Relaxed surfaces of BaRu3O9 (P21/m)

Miller indices refer to the conventional cell with roughly a = 5.7 Å, b = 7.6 Å, c = 8.0 Å, beta = 94.0°. A slab's termination, or an adsorbate's site, needn't be the most stable one. Unless it was free, the lattice is the bulk crystal's, which may come from another functional.

A (010) slab (8 Ba, 72 O and 24 Ru atoms), relaxed in r2SCAN with the first 34 atoms held:
104
Lattice="5.6741 0 0 1.1157 15.6085 0 0 0 31.1631" pbc="T T F"
O 5.454 0.044 13.698
O 3.103 2.315 13.698
Ba 5.737 3.354 13.698
O 3.679 5.361 13.698
O 6.012 7.848 13.698
O 3.66 10.119 13.698
Ba 6.295 11.158 13.698
O 4.237 13.166 13.698
O 1.1 1.615 15.435
O 1.954 4.096 15.369
O 2.133 6.808 15.385
O 1.658 9.419 15.435
O 2.512 11.9 15.369
O 2.691 14.612 15.385
Ru 0 0 15.582
Ru 2.846 2.364 15.606
Ru 3.386 5.44 15.557
Ru 0.558 7.804 15.582
Ru 3.404 10.168 15.606
Ru 3.944 13.245 15.557
O 5.132 6.189 15.728
O 5.689 13.994 15.728
O 4.099 0.996 15.778
O 4.278 3.709 15.794
O 4.657 8.8 15.778
O 4.836 11.513 15.794
O 2.553 2.443 17.465
Ba 0.495 4.451 17.465
O 3.129 5.489 17.465
O 0.778 7.76 17.465
O 3.111 10.247 17.465
Ba 1.053 12.255 17.465
O 3.687 13.293 17.465
O 1.336 15.564 17.465
O 2.084 14.28 7.451
O 1.731 1.515 7.554
O 4.568 0.809 7.727
O 4.245 8.121 7.77
O 4.231 3.588 7.877
Ru 0.61 0.184 8.16
Ru 3.415 2.144 8.29
O 5.889 10.281 8.565
Ru 4.89 8.967 9.085
Ba 1.137 12.542 9.647
Ba 0.501 4.777 9.679
O 2.508 2.427 9.837
O 6.076 7.802 9.81
O 3.475 9.831 9.796
O 3.227 5.492 9.943
O 1.294 15.404 9.868
O 3.798 13.28 9.956
O 4.316 3.662 11.526
O 4.112 0.955 11.578
O 4.873 11.456 11.55
Ru 3.403 5.393 11.724
O 5.226 6.104 11.677
O 4.648 8.729 11.68
Ru 3.983 13.2 11.733
O 5.789 13.914 11.671
Ru 2.865 2.332 11.804
O 1.665 9.386 11.825
Ru 3.415 10.13 11.82
O 2.504 11.854 11.833
O 1.127 1.567 11.882
O 1.94 4.076 11.877
O 2.149 6.793 11.921
Ru 0.566 7.753 11.898
Ru 1.142 15.565 11.885
O 2.736 14.581 12.009
O 4.084 1.012 19.244
O 4.612 8.832 19.155
Ru 5.666 0.052 19.265
O 4.293 3.73 19.287
O 5.105 6.238 19.283
Ru 6.206 7.849 19.278
O 4.843 11.559 19.33
Ru 3.933 13.283 19.343
O 5.683 14.026 19.338
Ru 2.828 2.412 19.439
Ru 3.367 5.473 19.357
Ru 3.364 10.214 19.43
O 1.006 1.7 19.485
O 1.558 9.5 19.49
O 2.7 14.684 19.484
O 1.916 4.142 19.636
O 2.121 6.85 19.583
O 2.475 11.957 19.614
O 3.003 2.315 21.222
O 3.549 10.131 21.207
O 3.714 5.377 21.327
O 6.061 8.009 21.299
O 0.156 0.003 21.353
O 3.874 13.583 21.367
Ba 5.731 3.024 21.483
Ba 6.212 10.873 21.516
Ru 2.459 14.447 22.078
O 1.461 13.133 22.599
Ru 2.807 5.667 22.869
Ru 5.625 7.628 23.008
O 1.975 4.235 23.289
O 1.665 7.011 23.443
O 3.104 15.294 23.393
O 4.49 6.313 23.609
O 5.282 9.15 23.705

A (001) slab (4 Ba, 36 O and 12 Ru atoms), relaxed in r2SCAN:
52
Lattice="5.6741 0 0 0 7.5349 0 0 0 31.0217" pbc="T T F"
O 2.619 0.384 7.929
O 2.65 3.352 7.935
Ba 4.85 5.699 8.664
O 1.869 5.629 8.979
Ru 2.124 3.784 9.506
Ru 2.155 0.212 9.566
O 0.32 3.624 9.845
O 0.343 0.169 9.873
O 2.339 1.919 10.176
O 3.5 4.257 10.542
O 3.528 7.081 10.538
O 4.737 1.903 11.595
O 5.47 5.652 11.569
Ru 5.106 0.103 11.685
Ru 5.115 3.795 11.679
O 1.029 0.33 12.594
O 1.019 3.44 12.589
O 3.997 4.039 13.175
O 3.996 7.3 13.177
O 1.914 5.669 13.882
Ru 2.269 0.059 13.977
O 2.715 1.906 14.049
Ru 2.267 3.781 13.974
Ba 5.081 5.679 14.995
O 0.847 0.284 15.311
O 0.849 3.538 15.309
O 3.153 4.052 15.71
O 3.151 7.306 15.713
Ba 4.594 1.911 16.027
Ru 1.734 0.014 17.048
Ru 1.731 3.826 17.045
O 1.285 5.674 16.973
O 2.087 1.901 17.14
O 0.004 0.272 17.847
O 0.005 3.533 17.844
O 2.972 4.097 18.428
O 2.981 7.207 18.433
Ru 4.56 0.027 19.343
Ru 4.569 3.87 19.337
O 4.937 5.67 19.427
O 4.205 1.884 19.453
O 0.5 0.49 20.48
O 0.472 3.313 20.484
O 1.662 5.687 20.846
O 3.658 3.937 21.148
O 3.68 7.391 21.176
Ru 1.876 0.016 21.516
Ru 1.846 3.98 21.455
O 2.132 1.862 22.042
Ba 4.824 1.931 22.358
O 1.381 4.152 23.093
O 1.351 7.119 23.086

A (021) slab (8 Ba, 72 O and 24 Ru atoms), relaxed in r2SCAN with the first 42 atoms held:
104
Lattice="5.6741 0 0 1.1157 17.332 0 0 0 29.5864" pbc="T T F"
O 1.658 14.97 12.263
O 2.572 2.01 12.407
O 4.099 5.725 12.487
O 1.1 6.432 12.527
O 3.679 10.561 12.462
O 4.657 14.562 12.84
Ba 5.612 1.074 12.858
Ru 5.674 4.914 13.097
Ru 6.232 13.58 13.097
Ba 5.737 8.753 13.335
O 2.133 12.597 13.353
O 4.574 3.396 13.667
O 1.575 4.102 13.707
O 3.111 16.598 13.731
O 3.103 7.818 13.787
O 5.132 12.189 13.931
Ru 2.828 2.796 14.147
Ru 3.386 11.44 14.102
O 1.954 10.147 14.517
O 3.72 1.133 14.686
O 5.454 5.772 14.774
O 6.452 14.359 14.812
O 1.396 1.666 14.901
O 4.278 9.984 15.069
Ru 2.288 0.003 15.44
Ru 2.846 8.691 15.484
O 1.1 7.942 15.655
O 3.129 12.314 15.8
O 3.121 3.533 15.855
O 4.657 16.029 15.88
O 1.658 16.736 15.92
O 4.099 7.534 16.233
Ba 6.169 11.378 16.251
Ru 5.674 6.551 16.49
Ru 6.232 15.217 16.49
Ba 5.179 1.725 16.728
O 1.575 5.569 16.746
O 2.553 9.57 17.124
O 5.132 13.699 17.06
O 2.133 14.406 17.099
O 2.545 0.789 17.18
O 4.574 5.161 17.324
O 3.073 6.209 7.528
O 3.86 14.695 7.624
O 0.855 11.111 8.268
O 1.034 4.517 8.642
Ru 2.694 5.216 8.858
O 3.199 9.191 9.048
Ru 3.399 13.728 8.958
O 3.084 0.196 9.07
Ba 0.594 8.327 9.128
O 4.398 12.295 9.109
O 1.601 13.541 9.074
O 4.087 4.227 9.351
Ba 6.248 15.996 9.613
O 1.533 2.212 9.806
Ru 5.711 3.25 9.849
Ru 6.278 11.764 9.839
O 2.342 6.334 10.223
O 4.607 1.838 10.359
O 3.828 14.796 10.358
O 5.369 10.252 10.513
O 2.279 11.25 10.479
Ru 2.813 1.022 10.628
Ru 3.419 9.74 10.742
O 2.482 17.119 11.094
O 4.296 8.063 11.236
O 5.991 12.776 11.335
O 0.398 4.107 11.38
O 1.934 8.642 11.402
O 4.862 16.947 11.601
Ru 2.842 7.034 12.099
Ru 3.394 15.703 12.15
Ru 2.838 4.428 17.436
Ru 3.39 13.097 17.487
O 1.369 3.185 17.985
O 4.298 11.49 18.185
O 5.835 16.023 18.207
O 5.911 7.352 18.253
O 1.936 12.069 18.35
O 3.749 3.012 18.492
Ru 2.812 10.392 18.844
Ru 2.302 1.777 18.958
O 3.952 8.882 19.108
O 0.862 9.881 19.07
O 0.509 0.959 19.226
O 2.406 5.336 19.229
O 3.891 13.799 19.362
Ru 5.627 8.369 19.746
Ru 6.193 16.881 19.738
O 3.583 0.589 19.781
Ba 5.657 4.141 19.969
O 2.142 15.903 20.239
O 2.03 2.605 20.515
O 4.63 6.594 20.517
O 1.833 7.837 20.473
O 3.03 10.942 20.538
Ba 5.639 11.808 20.457
Ru 2.832 6.404 20.629
Ru 3.537 14.915 20.729
O 5.196 15.615 20.946
O 5.378 9.028 21.316
O 2.368 5.438 21.962
O 3.161 13.918 22.058

A (11-1) slab (12 Ba, 108 O and 36 Ru atoms), relaxed in r2SCAN with the first 54 atoms held:
156
Lattice="9.4324 0 0 3.277 17.6193 0 0 0 27.8461" pbc="T T F"
Ru 3.01 1.051 11.915
Ru 9.364 9.861 11.915
O 2.984 7.383 12.173
O 9.338 16.192 12.173
O 6.798 3.167 12.473
O 10.034 5.999 12.534
O 3.72 11.976 12.473
O 6.957 14.808 12.534
O 2.219 2.572 12.672
O 8.574 11.382 12.672
O 4.647 1.456 12.784
Ru 1.328 4.2 12.833
O 11.001 10.266 12.784
Ru 7.683 13.01 12.833
Ru 4.662 7.777 13.032
Ru 11.017 16.587 13.032
O 5.009 5.846 13.077
O 11.364 14.656 13.077
Ba 7.562 5.576 13.327
Ba 4.484 14.386 13.327
O 7.123 0.692 13.375
O 4.046 9.501 13.375
O 2.465 0.069 13.521
O 8.819 8.879 13.521
Ru 6.019 2.103 13.923
O 6.324 8.118 13.852
Ru 2.941 10.912 13.923
O 3.246 16.927 13.852
O 2.637 4.898 13.995
O 8.992 13.707 13.995
O 9.574 4.136 14.325
O 6.496 12.946 14.325
O 4.915 3.514 14.471
Ba 1.399 7.439 14.519
O 11.27 12.324 14.471
Ba 7.754 16.249 14.519
Ru 4.298 5.238 14.815
O 3.951 7.169 14.769
Ru 10.653 14.048 14.815
O 10.306 15.979 14.769
Ru 1.278 0.005 15.013
Ru 7.632 8.815 15.013
O 7.392 2.749 15.062
O 4.314 11.559 15.062
O 0.387 1.633 15.174
O 6.742 10.443 15.174
O 8.359 7.017 15.312
O 5.281 15.826 15.312
O 5.24 1.039 15.373
O 2.162 9.849 15.373
O 5.977 5.633 15.673
O 2.899 14.442 15.673
Ru 9.029 3.154 15.931
Ru 5.951 11.964 15.931
O 4.442 14.657 7.601
O 10.457 11.742 7.705
O 7.37 5.832 7.807
O 5.023 0.542 8.136
O 4.053 3.309 8.066
O 0.546 1.074 8.586
O 2.757 9.466 8.558
O 6.943 9.891 8.559
O 5.295 7.807 8.746
O 11.923 16.395 8.939
Ru 4.755 1.961 8.975
Ru 11.135 10.847 9.005
Ba 1.479 3.397 9.067
Ba 7.794 12.304 9.077
O 5.265 12.579 9.073
O 8.376 3.722 9.154
Ru 5.043 14.607 9.154
Ru 8.182 5.68 9.282
O 9.991 5.895 9.51
O 2.9 6.984 9.589
O 6.807 14.682 9.558
O 9.051 15.71 9.55
O 4.925 16.402 9.627
O 7.923 7.52 9.812
Ru 3.974 8.537 9.794
Ru 6.653 8.798 9.85
Ru 3.406 17.561 9.853
O 5.997 2.779 9.993
O 2.764 11.908 10.01
O 9.744 10.783 10.183
O 3.422 2.083 10.253
Ba 4.708 5.176 10.409
O 4.862 10.171 10.387
Ba 11.039 14.34 10.441
O 8.139 1.299 10.464
O 4.198 14.013 10.694
Ru 7.762 3 10.847
O 7.266 5.094 10.752
Ru 4.62 11.988 10.789
Ru 1.628 6.703 11.022
Ru 8.002 15.576 10.961
O 1.342 0.755 11.116
O 10.143 8.338 11.118
O 7.076 17.148 11.125
O 2.307 4.867 11.217
O 5.332 7.817 11.159
O 8.647 13.677 11.201
O 7.569 9.599 11.254
O 11.947 16.627 11.428
O 9.406 3.48 11.625
O 6.308 12.311 11.554
O 8.986 9.534 16.222
O 2.653 0.704 16.292
O 9.724 14.008 16.417
O 1.392 3.417 16.593
O 6.653 8.148 16.629
O 3.591 16.958 16.645
O 8.25 4.678 16.729
O 3.629 5.198 16.687
O 7.622 12.261 16.73
O 5.162 13.486 16.721
Ru 7.333 6.312 16.824
Ru 4.236 15.059 16.884
Ru 10.631 10.014 17
Ru 4.34 1.026 17.057
O 1.694 7.922 17.095
O 8.039 16.621 17.151
Ba 4.253 7.839 17.437
O 10.252 11.717 17.383
Ba 10.631 16.293 17.406
O 4.097 2.843 17.459
O 5.541 10.933 17.594
O 8.65 2.231 17.663
O 6.197 1.105 17.837
O 2.964 10.238 17.853
Ru 2.307 4.218 17.997
Ru 4.987 4.477 18.049
O 1.037 5.496 18.033
Ru 8.833 13.068 17.992
O 7.312 14.23 18.222
O 6.06 6.031 18.257
O 8.401 7.121 18.337
O 3.187 14.924 18.296
O 5.431 15.952 18.287
Ru 10.21 7.335 18.565
O 10.017 9.293 18.694
Ru 7.195 16.025 18.692
O 3.696 0.436 18.772
Ba 1.167 0.711 18.769
Ru 7.258 2.168 18.84
Ba 7.48 9.617 18.782
Ru 4.206 11.055 18.871
O 9.747 14.235 18.905
O 3.666 5.205 19.1
O 2.016 3.125 19.288
O 6.203 3.549 19.287
O 8.412 11.94 19.262
O 3.938 12.471 19.712
O 4.907 9.705 19.779
O 1.587 7.182 20.041
O 7.939 1.272 20.14
O 7.798 15.978 20.244
